Relaxed structures from a DFT study of cyclo[CCCHCHCHCH] adsorbed on Ru(10-11)

They can include metastable forms and reference structures, such as a clean host or a free molecule. Learned potentials proposed many of the starting structures, and made any amorphous part.

A slab (C6H4Ru56), relaxed in rev-vdW-DF2 with the first 28 atoms held:
66
Lattice="9.7555 0 0 -4.8777 9.4871 0 0 0 25" pbc="T T F"
Ru 3.493 0 6
Ru 8.371 1.355 6
Ru 3.493 2.711 6
Ru -1.385 4.066 6
Ru 3.493 5.421 6
Ru -1.385 6.777 6
Ru 3.493 8.132 6
Ru 0.866 0 6.343
Ru 5.743 1.355 6.343
Ru 0.866 2.711 6.343
Ru 5.744 4.066 6.343
Ru 0.866 5.421 6.343
Ru 5.744 6.777 6.343
Ru 0.866 8.132 6.343
Ru 7.241 0 8.058
Ru 2.363 1.355 8.058
Ru 7.241 2.711 8.058
Ru 2.363 4.066 8.058
Ru -2.515 5.421 8.058
Ru 2.363 6.777 8.058
Ru -2.515 8.132 8.058
Ru 4.614 0 8.401
Ru -0.264 1.355 8.401
Ru 4.614 2.711 8.401
Ru -0.264 4.066 8.401
Ru 4.614 5.421 8.401
Ru -0.264 6.777 8.401
Ru 4.614 8.132 8.401
Ru 1.232 0.011 10.139
Ru 6.11 4.066 10.14
Ru 1.2 5.443 10.112
Ru 1.201 8.122 10.112
Ru 6.087 1.352 10.152
Ru 1.212 2.729 10.153
Ru 6.119 6.784 10.164
Ru 3.46 1.354 10.49
Ru 8.342 2.72 10.488
Ru 3.47 4.082 10.489
Ru -1.412 5.423 10.494
Ru 3.476 6.781 10.489
Ru -1.415 8.14 10.492
Ru 3.47 9.484 10.489
Ru 0.127 1.388 12.132
Ru 5.006 2.689 12.129
Ru 0.164 4.094 12.15
Ru 5.012 5.388 12.133
Ru 5.004 8.181 12.135
Ru 0.164 9.472 12.147
Ru 0.156 6.78 12.153
Ru 2.386 0.062 12.422
Ru 7.218 1.363 12.422
Ru 2.34 2.711 12.421
Ru 7.269 4.01 12.422
Ru 2.359 5.402 12.561
Ru -2.494 6.78 12.579
Ru 2.355 8.16 12.554
C 3.871 6.065 13.826
C 3.863 7.499 13.823
C 5.03 5.345 14.311
C 5.007 8.24 14.311
C 6.254 6.095 14.622
C -3.514 7.512 14.624
H 4.941 4.324 14.69
H 4.898 9.259 14.689
H -2.717 8.046 15.148
H -2.698 5.575 15.15

A slab (C6H4Ru56), relaxed in rev-vdW-DF2 with the first 28 atoms held:
66
Lattice="9.7555 0 0 -4.8777 9.4871 0 0 0 25" pbc="T T F"
Ru 3.493 0 6
Ru 8.371 1.355 6
Ru 3.493 2.711 6
Ru -1.385 4.066 6
Ru 3.493 5.421 6
Ru -1.385 6.777 6
Ru 3.493 8.132 6
Ru 0.866 0 6.343
Ru 5.743 1.355 6.343
Ru 0.866 2.711 6.343
Ru 5.744 4.066 6.343
Ru 0.866 5.421 6.343
Ru 5.744 6.777 6.343
Ru 0.866 8.132 6.343
Ru 7.241 0 8.058
Ru 2.363 1.355 8.058
Ru 7.241 2.711 8.058
Ru 2.363 4.066 8.058
Ru -2.515 5.421 8.058
Ru 2.363 6.777 8.058
Ru -2.515 8.132 8.058
Ru 4.614 0 8.401
Ru -0.264 1.355 8.401
Ru 4.614 2.711 8.401
Ru -0.264 4.066 8.401
Ru 4.614 5.421 8.401
Ru -0.264 6.777 8.401
Ru 4.614 8.132 8.401
Ru 6.098 1.355 10.128
Ru 1.237 2.727 10.12
Ru 6.097 4.063 10.147
Ru 1.219 5.441 10.148
Ru 6.117 6.774 10.122
Ru 1.218 8.146 10.128
Ru 1.23 0.007 10.164
Ru 8.349 0.005 10.512
Ru 3.474 1.364 10.478
Ru 8.364 2.689 10.507
Ru 3.472 4.086 10.476
Ru -1.405 5.413 10.48
Ru 3.483 6.809 10.503
Ru -1.404 8.138 10.476
Ru 5.034 0.007 12.14
Ru 4.996 2.724 12.143
Ru 0.129 4.086 12.138
Ru 5.01 5.416 12.138
Ru 0.123 6.779 12.142
Ru 0.145 1.361 12.224
Ru 5.022 8.138 12.226
Ru 2.417 0.003 12.441
Ru 2.34 2.72 12.414
Ru 7.211 4.093 12.419
Ru 2.339 5.403 12.421
Ru -2.534 6.781 12.415
Ru 7.217 1.416 12.511
Ru 2.339 8.086 12.511
C 8.812 0.729 13.842
C 3.93 8.78 13.84
C 8 1.444 14.774
C 3.117 8.065 14.773
H 8.144 2.514 14.942
H 3.26 6.996 14.941
C 7.142 0.705 15.637
C 2.262 8.806 15.637
H 6.49 1.249 16.324
H 1.609 8.265 16.324

A slab (C6H4Ru56), relaxed in rev-vdW-DF2 with the first 28 atoms held:
66
Lattice="9.7555 0 0 -4.8777 9.4871 0 0 0 25" pbc="T T F"
Ru 3.493 0 6
Ru 8.371 1.355 6
Ru 3.493 2.711 6
Ru -1.385 4.066 6
Ru 3.493 5.421 6
Ru -1.385 6.777 6
Ru 3.493 8.132 6
Ru 0.866 0 6.343
Ru 5.743 1.355 6.343
Ru 0.866 2.711 6.343
Ru 5.744 4.066 6.343
Ru 0.866 5.421 6.343
Ru 5.744 6.777 6.343
Ru 0.866 8.132 6.343
Ru 7.241 0 8.058
Ru 2.363 1.355 8.058
Ru 7.241 2.711 8.058
Ru 2.363 4.066 8.058
Ru -2.515 5.421 8.058
Ru 2.363 6.777 8.058
Ru -2.515 8.132 8.058
Ru 4.614 0 8.401
Ru -0.264 1.355 8.401
Ru 4.614 2.711 8.401
Ru -0.264 4.066 8.401
Ru 4.614 5.421 8.401
Ru -0.264 6.777 8.401
Ru 4.614 8.132 8.401
Ru 6.087 1.371 10.124
Ru 6.09 4.062 10.125
Ru 1.238 5.439 10.12
Ru 6.097 6.771 10.147
Ru 1.22 8.152 10.149
Ru -3.638 9.48 10.121
Ru 1.226 2.716 10.16
Ru 8.356 0.023 10.492
Ru 3.476 1.36 10.481
Ru 8.345 2.713 10.522
Ru 3.477 4.072 10.48
Ru -1.395 5.409 10.495
Ru 3.468 6.793 10.482
Ru -1.408 8.125 10.483
Ru 4.995 2.718 12.141
Ru 5.002 5.442 12.14
Ru 0.134 6.793 12.135
Ru 5.014 8.127 12.135
Ru 0.128 9.48 12.14
Ru 0.149 1.353 12.213
Ru 0.151 4.076 12.211
Ru 2.407 2.712 12.442
Ru 2.348 5.438 12.418
Ru -2.542 6.8 12.419
Ru 2.341 8.117 12.418
Ru -2.528 9.48 12.418
Ru 7.204 1.34 12.58
Ru 7.206 4.096 12.579
C -0.847 1.999 13.855
C -0.845 3.441 13.855
C 7.913 1.272 14.609
C -1.84 4.17 14.61
C 6.683 1.988 14.759
C 6.685 3.456 14.761
H 8.064 0.265 15.001
H -1.688 5.178 14.997
H 5.813 1.487 15.191
H 5.816 3.959 15.193

A slab (C6H4Ru56), relaxed in rev-vdW-DF2 with the first 28 atoms held:
66
Lattice="9.7555 0 0 -4.8777 9.4871 0 0 0 25" pbc="T T F"
Ru 3.493 0 6
Ru 8.371 1.355 6
Ru 3.493 2.711 6
Ru -1.385 4.066 6
Ru 3.493 5.421 6
Ru -1.385 6.777 6
Ru 3.493 8.132 6
Ru 0.866 0 6.343
Ru 5.743 1.355 6.343
Ru 0.866 2.711 6.343
Ru 5.744 4.066 6.343
Ru 0.866 5.421 6.343
Ru 5.744 6.777 6.343
Ru 0.866 8.132 6.343
Ru 7.241 0 8.058
Ru 2.363 1.355 8.058
Ru 7.241 2.711 8.058
Ru 2.363 4.066 8.058
Ru -2.515 5.421 8.058
Ru 2.363 6.777 8.058
Ru -2.515 8.132 8.058
Ru 4.614 0 8.401
Ru -0.264 1.355 8.401
Ru 4.614 2.711 8.401
Ru -0.264 4.066 8.401
Ru 4.614 5.421 8.401
Ru -0.264 6.777 8.401
Ru 4.614 8.132 8.401
Ru 6.11 1.355 10.14
Ru 1.2 2.732 10.111
Ru 1.201 5.411 10.112
Ru 6.11 6.787 10.139
Ru 1.212 0.018 10.152
Ru 6.119 4.073 10.164
Ru 1.209 8.128 10.153
Ru 8.342 0.009 10.488
Ru 3.47 1.371 10.488
Ru 8.343 2.711 10.493
Ru 3.476 4.07 10.488
Ru -1.415 5.429 10.492
Ru 3.469 6.773 10.489
Ru -1.417 8.13 10.49
Ru 0.163 1.383 12.15
Ru 5.011 2.676 12.133
Ru 5.005 5.469 12.134
Ru 0.164 6.76 12.147
Ru 5.005 8.164 12.132
Ru 0.128 9.465 12.129
Ru 0.156 4.069 12.153
Ru 2.34 0 12.42
Ru 7.269 1.299 12.422
Ru -2.491 6.838 12.422
Ru 2.34 8.139 12.422
Ru 2.358 2.69 12.56
Ru 7.261 4.069 12.578
Ru 2.356 5.449 12.554
C 3.869 3.351 13.826
C 3.866 4.785 13.823
C 5.024 2.626 14.311
C 5.014 5.521 14.309
C 6.251 3.37 14.623
C 6.246 4.787 14.622
H 4.93 1.605 14.689
H 4.909 6.541 14.688
H 7.052 2.846 15.149
H -2.711 5.317 15.147

A slab (C6H4Ru56), relaxed in rev-vdW-DF2 with the first 28 atoms held:
66
Lattice="9.7555 0 0 -4.8777 9.4871 0 0 0 25" pbc="T T F"
Ru 3.493 0 6
Ru 8.371 1.355 6
Ru 3.493 2.711 6
Ru -1.385 4.066 6
Ru 3.493 5.421 6
Ru -1.385 6.777 6
Ru 3.493 8.132 6
Ru 0.866 0 6.343
Ru 5.743 1.355 6.343
Ru 0.866 2.711 6.343
Ru 5.744 4.066 6.343
Ru 0.866 5.421 6.343
Ru 5.744 6.777 6.343
Ru 0.866 8.132 6.343
Ru 7.241 0 8.058
Ru 2.363 1.355 8.058
Ru 7.241 2.711 8.058
Ru 2.363 4.066 8.058
Ru -2.515 5.421 8.058
Ru 2.363 6.777 8.058
Ru -2.515 8.132 8.058
Ru 4.614 0 8.401
Ru -0.264 1.355 8.401
Ru 4.614 2.711 8.401
Ru -0.264 4.066 8.401
Ru 4.614 5.421 8.401
Ru -0.264 6.777 8.401
Ru 4.614 8.132 8.401
Ru 1.227 0.005 10.149
Ru 6.1 1.362 10.15
Ru 1.218 2.715 10.148
Ru 1.245 5.415 10.114
Ru 6.11 6.791 10.146
Ru 6.097 4.079 10.154
Ru 1.219 8.133 10.169
Ru 8.344 0.01 10.467
Ru 3.489 1.331 10.517
Ru 8.347 2.723 10.479
Ru 3.48 4.059 10.486
Ru -1.392 5.442 10.482
Ru 3.472 6.779 10.475
Ru -1.4 8.143 10.509
Ru 0.12 1.369 12.134
Ru 5.013 2.728 12.141
Ru 0.121 4.075 12.139
Ru 5.012 5.429 12.142
Ru 4.997 8.139 12.123
Ru 5.051 0.009 12.223
Ru 0.147 6.797 12.212
Ru 7.262 1.4 12.425
Ru 2.33 2.743 12.416
Ru 7.223 4.069 12.431
Ru 2.338 5.42 12.415
Ru 2.435 8.119 12.441
Ru 2.328 0.074 12.493
Ru -2.555 6.706 12.511
C -0.433 8.026 13.753
C -1.858 8.057 13.881
C 0.369 8.929 14.52
H 1.437 8.729 14.694
C -2.487 8.989 14.764
H -3.54 8.893 15.034
C 4.595 0.395 15.37
C 3.22 0.418 15.486
H 5.206 1.094 15.945
H 2.744 1.139 16.155
